Relaxed structures from a DFT study of Ag on Co's site at the prismatic ⟨a⟩ edge dislocation in Co (P63/mmc)

They can include metastable forms and reference structures, such as a clean host or a free molecule. Learned potentials proposed many of the starting structures, and made any amorphous part.

The defect in the dipole's cell (AgCo647, net moment 1071.1 μB), relaxed in RPBE with the first 414 atoms held:
648
Lattice="34.2018 0 0 1.196 26.1624 0 0 0 8.156" pbc="T T T"
Co 30.947 1.248 0.001
Co 15.282 1.448 0.001
Co 33.582 1.363 0.001
Co 2.027 1.491 0.001
Co 4.681 1.609 0.001
Co 12.645 1.569 0.001
Co 7.336 1.68 0.001
Co 10.004 1.654 0.001
Co 29.584 3.343 0.001
Co 19.279 3.416 0.001
Co 32.184 3.433 0.001
Co 0.604 3.548 0.001
Co 16.681 3.523 0.001
Co 14.055 3.643 0.001
Co 3.256 3.677 0.001
Co 5.948 3.788 0.001
Co 8.689 3.794 0.001
Co 11.393 3.764 0.001
Co 20.625 5.539 0.001
Co 23.17 5.476 0.001
Co 25.712 5.454 0
Co 28.258 5.478 0
Co 30.814 5.542 0
Co 18.069 5.632 0.001
Co 33.387 5.639 0
Co 15.489 5.74 0.001
Co 1.791 5.756 0
Co 4.462 5.893 0
Co 12.86 5.859 0.001
Co 7.307 5.96 0.001
Co 10.089 5.976 0.001
Co 24.451 7.643 0
Co 26.961 7.641 0
Co 21.945 7.691 0.001
Co 29.471 7.686 0
Co 19.448 7.778 0.001
Co 31.973 7.774 0
Co 16.964 7.889 0.001
Co 34.456 7.896 0.001
Co 14.511 8.026 0.001
Co 2.693 8.055 0.001
Co 12.108 8.194 0.001
Co 5.075 8.252 0.001
Co 7.418 8.374 0.002
Co 9.756 8.363 0.001
Co 25.699 9.824 0
Co 28.177 9.848 0
Co 20.755 9.941 0.001
Co 23.222 9.857 0
Co 30.647 9.928 0
Co 33.101 10.05 0.001
Co 18.301 10.056 0.001
Co 1.332 10.203 0.001
Co 15.864 10.191 0.001
Co 13.442 10.341 0.001
Co 3.75 10.373 0.001
Co 6.172 10.517 0.001
Co 11.025 10.488 0.001
Co 8.597 10.565 0.001
Co 31.811 12.207 0.001
Co 17.148 12.363 0.001
Co 34.24 12.359 0.001
Co 2.466 12.515 0.001
Co 14.72 12.501 0.001
Co 4.905 12.645 0.001
Co 12.286 12.629 0.001
Co 7.365 12.718 0.001
Co 9.833 12.71 0.001
Co 32.974 14.515 0.001
Co 1.202 14.665 0.001
Co 3.648 14.791 0.001
Co 13.531 14.785 0.001
Co 6.114 14.875 0.001
Co 8.594 14.902 0.001
Co 11.071 14.87 0.001
Co 34.119 16.813 0.001
Co 2.369 16.935 0.001
Co 4.845 17.024 0.001
Co 12.322 17.026 0.001
Co 7.337 17.072 0.001
Co 9.833 17.072 0.001
Co 1.031 19.062 0.001
Co 3.535 19.158 0.001
Co 6.054 19.223 0.001
Co 8.577 19.248 0.001
Co 11.097 19.229 0.001
Co 13.61 19.169 0.001
Co 2.163 21.256 0.001
Co 4.732 21.344 0.001
Co 7.291 21.399 0.001
Co 9.845 21.406 0.001
Co 12.396 21.365 0.001
Co 34.966 23.315 0.001
Co 3.377 23.429 0.001
Co 5.975 23.517 0.001
Co 11.141 23.542 0.001
Co 13.726 23.47 0.001
Co 8.561 23.56 0.001
Co 33.546 25.354 0.001
Co 1.986 25.481 0.001
Co 15.089 25.548 0.001
Co 4.62 25.599 0.001
Co 12.473 25.646 0.001
Co 7.243 25.683 0.001
Co 9.857 25.705 0.001
Co 32.291 0.679 2.04
Co 0.731 0.806 2.04
Co 3.376 0.924 2.04
Co 13.939 0.867 2.04
Co 6.025 1.021 2.04
Co 8.662 1.047 2.04
Co 11.309 0.97 2.04
Co 30.901 2.732 2.04
Co 17.96 2.802 2.04
Co 33.513 2.845 2.04
Co 15.352 2.922 2.04
Co 1.942 2.969 2.04
Co 12.724 3.042 2.04
Co 4.597 3.087 2.04
Co 10.064 3.137 2.04
Co 7.308 3.195 2.04
Co 21.884 4.802 2.04
Co 24.435 4.759 2.039
Co 26.988 4.764 2.04
Co 29.547 4.817 2.04
Co 19.329 4.884 2.04
Co 32.116 4.905 2.04
Co 0.498 5.011 2.04
Co 16.766 4.986 2.04
Co 3.113 5.12 2.04
Co 14.178 5.092 2.04
Co 5.794 5.2 2.04
Co 8.76 5.176 2.04
Co 11.54 5.184 2.04
Co 23.183 6.936 2.039
Co 25.704 6.915 2.039
Co 28.227 6.94 2.039
Co 20.671 6.998 2.04
Co 30.746 7.003 2.039
Co 18.172 7.089 2.04
Co 33.251 7.098 2.04
Co 1.523 7.213 2.04
Co 15.695 7.195 2.04
Co 3.937 7.349 2.04
Co 13.263 7.314 2.04
Co 10.896 7.438 2.04
Co 6.281 7.463 2.041
Co 8.582 7.479 2.041
Co 21.96 9.141 2.04
Co 24.448 9.093 2.039
Co 26.944 9.091 2.039
Co 29.437 9.137 2.039
Co 19.489 9.227 2.04
Co 31.914 9.225 2.04
Co 17.037 9.339 2.04
Co 34.367 9.346 2.04
Co 2.593 9.495 2.04
Co 14.605 9.47 2.04
Co 12.192 9.616 2.04
Co 5.001 9.655 2.04
Co 9.791 9.741 2.04
Co 7.399 9.761 2.041
Co 30.635 11.369 2.039
Co 18.31 11.501 2.04
Co 33.081 11.494 2.04
Co 1.31 11.644 2.04
Co 15.879 11.634 2.04
Co 3.734 11.798 2.04
Co 13.454 11.774 2.04
Co 6.161 11.919 2.04
Co 11.028 11.897 2.04
Co 8.596 11.958 2.04
Co 34.246 13.8 2.04
Co 14.705 13.942 2.04
Co 2.472 13.952 2.04
Co 4.911 14.076 2.04
Co 7.362 14.142 2.04
Co 9.819 14.136 2.04
Co 12.267 14.062 2.04
Co 1.183 16.109 2.04
Co 3.635 16.233 2.04
Co 13.528 16.227 2.04
Co 6.105 16.314 2.04
Co 8.584 16.34 2.04
Co 11.061 16.309 2.04
Co 2.308 18.386 2.04
Co 4.811 18.475 2.04
Co 7.321 18.523 2.04
Co 9.83 18.522 2.04
Co 12.336 18.475 2.04
Co 35.093 20.521 2.04
Co 3.465 20.619 2.04
Co 13.654 20.628 2.04
Co 6.022 20.685 2.04
Co 8.568 20.71 2.04
Co 11.11 20.689 2.04
Co 2.094 22.727 2.04
Co 4.695 22.818 2.04
Co 12.416 22.836 2.04
Co 7.276 22.873 2.04
Co 9.846 22.879 2.04
Co 34.897 24.797 2.04
Co 3.33 24.912 2.04
Co 5.953 25.005 2.04
Co 8.555 25.049 2.04
Co 11.148 25.03 2.04
Co 13.756 24.95 2.04
Co 30.947 1.248 4.079
Co 15.282 1.448 4.079
Co 33.582 1.363 4.079
Co 2.027 1.491 4.079
Co 4.681 1.609 4.079
Co 12.645 1.569 4.079
Co 7.336 1.68 4.079
Co 10.004 1.654 4.079
Co 29.584 3.343 4.079
Co 19.279 3.416 4.079
Co 32.184 3.433 4.079
Co 0.604 3.548 4.078
Co 16.681 3.523 4.079
Co 14.055 3.643 4.079
Co 3.256 3.677 4.079
Co 5.948 3.788 4.079
Co 8.689 3.794 4.079
Co 11.393 3.764 4.079
Co 20.625 5.539 4.079
Co 23.17 5.476 4.079
Co 25.712 5.454 4.078
Co 28.258 5.478 4.078
Co 30.814 5.542 4.078
Co 18.069 5.632 4.079
Co 33.387 5.639 4.078
Co 15.489 5.74 4.079
Co 1.791 5.756 4.078
Co 4.462 5.893 4.078
Co 12.86 5.859 4.079
Co 7.307 5.96 4.079
Co 10.089 5.976 4.079
Co 24.451 7.643 4.078
Co 26.961 7.641 4.078
Co 21.945 7.691 4.079
Co 29.471 7.686 4.078
Co 19.448 7.778 4.079
Co 31.973 7.774 4.078
Co 16.964 7.889 4.079
Co 34.456 7.897 4.079
Co 14.511 8.026 4.079
Co 2.693 8.055 4.079
Co 12.108 8.194 4.079
Co 5.075 8.252 4.079
Co 7.418 8.374 4.08
Co 9.756 8.363 4.079
Co 25.699 9.824 4.078
Co 28.177 9.848 4.078
Co 20.755 9.941 4.079
Co 23.222 9.857 4.078
Co 30.647 9.928 4.078
Co 33.101 10.05 4.079
Co 18.301 10.056 4.079
Co 1.332 10.203 4.079
Co 15.864 10.191 4.079
Co 13.442 10.341 4.079
Co 3.75 10.373 4.079
Co 6.172 10.517 4.079
Co 11.025 10.488 4.079
Co 8.597 10.565 4.079
Co 31.811 12.207 4.079
Co 17.148 12.363 4.079
Co 34.24 12.359 4.079
Co 2.466 12.515 4.079
Co 14.72 12.501 4.079
Co 4.905 12.645 4.079
Co 12.286 12.629 4.079
Co 7.365 12.718 4.079
Co 9.833 12.71 4.079
Co 32.974 14.515 4.079
Co 1.202 14.665 4.079
Co 3.648 14.791 4.079
Co 13.531 14.785 4.079
Co 6.114 14.875 4.079
Co 8.594 14.902 4.079
Co 11.071 14.87 4.079
Co 34.119 16.813 4.079
Co 2.369 16.935 4.079
Co 4.845 17.024 4.079
Co 12.322 17.026 4.079
Co 7.337 17.072 4.079
Co 9.833 17.072 4.079
Co 1.031 19.062 4.079
Co 3.535 19.158 4.079
Co 6.054 19.223 4.079
Co 8.577 19.248 4.079
Co 11.097 19.229 4.079
Co 13.61 19.169 4.079
Co 2.163 21.256 4.079
Co 4.732 21.344 4.079
Co 7.291 21.399 4.079
Co 9.845 21.406 4.079
Co 12.396 21.365 4.079
Co 34.966 23.315 4.079
Co 3.377 23.429 4.079
Co 5.975 23.517 4.079
Co 11.141 23.542 4.079
Co 13.726 23.47 4.079
Co 8.561 23.56 4.079
Co 33.546 25.354 4.079
Co 1.986 25.481 4.079
Co 15.089 25.548 4.079
Co 4.62 25.599 4.079
Co 12.473 25.646 4.079
Co 7.243 25.683 4.079
Co 9.857 25.705 4.079
Co 32.291 0.679 6.118
Co 0.731 0.806 6.118
Co 3.376 0.924 6.118
Co 13.939 0.867 6.118
Co 6.025 1.021 6.118
Co 8.662 1.047 6.118
Co 11.309 0.97 6.118
Co 30.901 2.732 6.118
Co 17.96 2.802 6.118
Co 33.513 2.845 6.118
Co 15.352 2.922 6.118
Co 1.942 2.969 6.118
Co 12.724 3.042 6.118
Co 4.597 3.087 6.118
Co 10.064 3.137 6.118
Co 7.308 3.195 6.118
Co 21.884 4.802 6.118
Co 24.435 4.759 6.117
Co 26.988 4.764 6.118
Co 29.547 4.817 6.118
Co 19.329 4.884 6.118
Co 32.116 4.905 6.118
Co 0.498 5.011 6.118
Co 16.766 4.986 6.118
Co 3.113 5.12 6.118
Co 14.178 5.092 6.118
Co 5.794 5.2 6.118
Co 8.76 5.176 6.118
Co 11.54 5.184 6.118
Co 23.183 6.936 6.117
Co 25.704 6.915 6.117
Co 28.227 6.94 6.117
Co 20.671 6.998 6.118
Co 30.746 7.003 6.117
Co 18.172 7.089 6.118
Co 33.251 7.098 6.118
Co 1.523 7.213 6.118
Co 15.695 7.195 6.118
Co 3.937 7.349 6.118
Co 13.263 7.314 6.118
Co 10.896 7.438 6.118
Co 6.281 7.463 6.119
Co 8.582 7.479 6.119
Co 21.96 9.141 6.118
Co 24.448 9.093 6.117
Co 26.944 9.091 6.117
Co 29.437 9.137 6.117
Co 19.489 9.227 6.118
Co 31.914 9.225 6.118
Co 17.037 9.339 6.118
Co 34.367 9.346 6.118
Co 2.593 9.495 6.118
Co 14.605 9.47 6.118
Co 12.192 9.616 6.118
Co 5.001 9.655 6.118
Co 9.791 9.741 6.118
Co 7.399 9.761 6.119
Co 30.635 11.369 6.117
Co 18.31 11.501 6.118
Co 33.081 11.494 6.118
Co 1.31 11.644 6.118
Co 15.879 11.634 6.118
Co 3.734 11.798 6.118
Co 13.454 11.774 6.118
Co 6.161 11.919 6.118
Co 11.028 11.897 6.118
Co 8.596 11.958 6.118
Co 34.246 13.8 6.118
Co 14.705 13.942 6.118
Co 2.472 13.952 6.118
Co 4.911 14.076 6.118
Co 7.362 14.142 6.118
Co 9.819 14.136 6.118
Co 12.267 14.062 6.118
Co 1.183 16.109 6.118
Co 3.635 16.233 6.118
Co 13.528 16.227 6.118
Co 6.105 16.314 6.118
Co 8.584 16.34 6.118
Co 11.061 16.309 6.118
Co 2.308 18.386 6.118
Co 4.811 18.475 6.118
Co 7.321 18.523 6.118
Co 9.83 18.522 6.118
Co 12.336 18.475 6.118
Co 35.093 20.521 6.118
Co 3.465 20.619 6.118
Co 13.654 20.628 6.118
Co 6.022 20.685 6.118
Co 8.568 20.71 6.118
Co 11.11 20.689 6.118
Co 2.094 22.727 6.118
Co 4.695 22.818 6.118
Co 12.416 22.836 6.118
Co 7.276 22.873 6.118
Co 9.846 22.879 6.118
Co 34.897 24.797 6.118
Co 3.33 24.912 6.118
Co 5.953 25.005 6.118
Co 8.555 25.049 6.118
Co 11.148 25.03 6.118
Co 13.756 24.95 6.118
Co 23.134 1.115 0
Co 25.72 1.11 0.001
Co 20.542 1.193 0.001
Co 28.343 1.182 0.002
Co 17.913 1.324 0.002
Co 21.863 3.323 0.001
Co 24.428 3.281 0.001
Co 26.996 3.292 0.001
Co 24.465 12.023 0
Co 26.923 12.021 0
Co 22.014 12.094 0.001
Co 29.372 12.091 0
Co 19.577 12.219 0.001
Co 23.248 14.249 0.002
Co 25.685 14.199 0.001
Co 28.119 14.253 0
Co 20.822 14.379 0
Co 30.547 14.371 0
Co 18.399 14.527 0.001
Co 15.97 14.666 0.001
Co 24.472 16.393 0.006
Co 22.072 16.526 -0.001
Co 29.27 16.524 0.001
Co 19.661 16.687 0.002
Co 31.684 16.667 0.001
Co 17.235 16.825 0.001
Co 14.789 16.94 0.001
Co 23.326 18.697 0.038
Co 25.637 18.664 0.03
Co 27.957 18.706 0
Co 30.325 18.819 -0.001
Co 32.754 18.941 0.001
Co 18.56 18.971 0.001
Co 16.096 19.081 0.001
Co 22.633 20.962 0.043
Co 25.994 20.973 0.035
Co 28.607 20.97 0.003
Co 31.214 21.043 0.001
Co 20.064 21.068 0
Co 33.794 21.148 0.001
Co 17.496 21.186 0.001
Co 14.944 21.288 0.001
Co 21.531 23.123 0.011
Co 27.122 23.057 0.012
Co 29.746 23.109 0.003
Co 32.358 23.202 0.002
Co 18.912 23.251 0.003
Co 16.313 23.371 0.001
Co 23.016 25.126 0.001
Co 25.628 25.082 0.002
Co 28.311 25.192 0.001
Co 20.343 25.298 0.001
Co 30.929 25.26 0.002
Co 17.71 25.429 0.001
Co 24.424 0.441 2.04
Co 21.821 0.485 2.04
Co 27.05 0.5 2.04
Co 19.196 0.614 2.04
Co 29.666 0.575 2.04
Co 16.569 0.745 2.04
Co 23.136 2.61 2.04
Co 25.712 2.601 2.04
Co 20.557 2.684 2.04
Co 28.304 2.657 2.04
Co 23.212 11.292 2.039
Co 25.691 11.261 2.039
Co 28.17 11.289 2.039
Co 20.749 11.376 2.04
Co 24.445 13.447 2.039
Co 26.915 13.448 2.039
Co 21.987 13.526 2.039
Co 29.373 13.523 2.039
Co 19.553 13.657 2.04
Co 31.812 13.65 2.04
Co 17.128 13.802 2.04
Co 25.663 15.594 2.039
Co 23.233 15.659 2.039
Co 28.095 15.658 2.039
Co 20.814 15.807 2.04
Co 30.517 15.8 2.04
Co 18.399 15.969 2.04
Co 32.944 15.958 2.04
Co 15.971 16.109 2.04
Co 24.472 17.8 2.039
Co 26.82 17.777 2.039
Co 22.114 17.934 2.039
Co 29.171 17.938 2.04
Co 19.731 18.131 2.04
Co 31.57 18.107 2.04
Co 17.295 18.274 2.04
Co 34.023 18.26 2.04
Co 14.824 18.389 2.04
Co 27.167 20.147 2.04
Co 21.377 20.277 2.04
Co 24.317 20.263 2.039
Co 29.894 20.269 2.04
Co 18.767 20.421 2.04
Co 32.517 20.395 2.04
Co 16.199 20.536 2.04
Co 22.892 22.393 2.04
Co 25.709 22.372 2.04
Co 28.413 22.38 2.04
Co 20.207 22.517 2.04
Co 31.058 22.485 2.04
Co 17.59 22.645 2.04
Co 33.685 22.611 2.04
Co 14.996 22.754 2.04
Co 24.309 24.451 2.04
Co 26.996 24.511 2.04
Co 21.637 24.589 2.04
Co 29.631 24.569 2.04
Co 18.995 24.721 2.04
Co 32.261 24.674 2.04
Co 16.37 24.846 2.04
Co 23.326 18.697 4.041
Co 25.637 18.664 4.048
Co 22.633 20.962 4.036
Co 25.995 20.973 4.044
Co 23.134 1.115 4.079
Co 25.72 1.11 4.079
Co 20.542 1.193 4.079
Co 28.343 1.182 4.078
Co 17.913 1.324 4.078
Co 21.863 3.323 4.079
Co 24.427 3.281 4.078
Co 26.996 3.292 4.078
Co 24.465 12.023 4.078
Co 26.923 12.021 4.078
Co 22.014 12.094 4.078
Co 29.372 12.091 4.078
Co 19.577 12.219 4.079
Co 23.248 14.249 4.077
Co 25.685 14.199 4.077
Co 28.119 14.253 4.079
Co 20.822 14.379 4.079
Co 30.547 14.371 4.079
Co 18.399 14.527 4.079
Co 15.97 14.666 4.079
Co 24.472 16.393 4.072
Co 26.866 16.414 4.081
Co 22.072 16.527 4.08
Co 29.27 16.524 4.078
Co 19.661 16.687 4.077
Co 31.684 16.667 4.079
Co 17.235 16.825 4.079
Co 14.789 16.94 4.079
Co 27.958 18.706 4.078
Co 20.976 18.829 4.086
Co 30.325 18.819 4.08
Co 32.754 18.941 4.079
Co 18.56 18.971 4.079
Co 16.096 19.081 4.079
Co 28.607 20.97 4.078
Co 31.215 21.043 4.079
Co 20.064 21.068 4.079
Co 33.794 21.148 4.079
Co 17.496 21.186 4.079
Co 14.944 21.288 4.079
Co 24.307 22.857 4.111
Co 21.531 23.123 4.069
Co 27.122 23.057 4.068
Co 29.746 23.109 4.078
Co 32.358 23.202 4.079
Co 18.912 23.251 4.077
Co 16.313 23.371 4.079
Co 23.016 25.126 4.078
Co 25.628 25.082 4.078
Co 28.311 25.192 4.079
Co 20.343 25.298 4.079
Co 30.93 25.26 4.078
Co 17.71 25.429 4.079
Co 24.426 0.447 6.118
Co 21.82 0.49 6.118
Co 27.059 0.513 6.118
Co 19.189 0.623 6.118
Co 29.669 0.578 6.118
Co 16.566 0.747 6.118
Co 23.136 2.613 6.118
Co 25.712 2.604 6.118
Co 20.557 2.686 6.118
Co 28.306 2.66 6.118
Co 23.212 11.291 6.117
Co 25.691 11.26 6.117
Co 28.171 11.289 6.117
Co 20.749 11.375 6.118
Co 24.446 13.444 6.117
Co 26.917 13.444 6.117
Co 21.986 13.521 6.117
Co 29.373 13.524 6.117
Co 19.553 13.658 6.118
Co 31.812 13.651 6.118
Co 17.128 13.802 6.118
Co 23.231 15.646 6.117
Co 25.665 15.585 6.117
Co 28.093 15.662 6.117
Co 20.817 15.812 6.118
Co 30.516 15.801 6.118
Co 18.401 15.97 6.118
Co 32.943 15.958 6.118
Co 15.972 16.109 6.118
Co 24.474 17.732 6.117
Co 26.81 17.798 6.117
Co 22.128 17.943 6.118
Co 29.167 17.94 6.118
Co 19.732 18.129 6.118
Co 31.569 18.108 6.118
Co 17.296 18.274 6.118
Co 34.023 18.259 6.118
Co 14.824 18.388 6.118
Co 27.226 20.174 6.118
Co 21.366 20.303 6.118
Ag 24.304 20.282 6.118
Co 29.899 20.272 6.118
Co 18.765 20.422 6.118
Co 32.52 20.394 6.118
Co 16.198 20.535 6.118
Co 25.824 22.44 6.118
Co 28.432 22.393 6.118
Co 20.189 22.527 6.118
Co 22.794 22.467 6.118
Co 31.064 22.488 6.118
Co 17.586 22.646 6.118
Co 33.686 22.612 6.118
Co 14.996 22.754 6.118
Co 24.313 24.47 6.118
Co 27.011 24.532 6.118
Co 21.624 24.606 6.118
Co 29.639 24.575 6.118
Co 18.989 24.724 6.118
Co 32.264 24.676 6.118
Co 16.369 24.846 6.118
Co 24.307 22.857 8.125
Co 26.866 16.414 8.153
Co 20.976 18.829 8.15
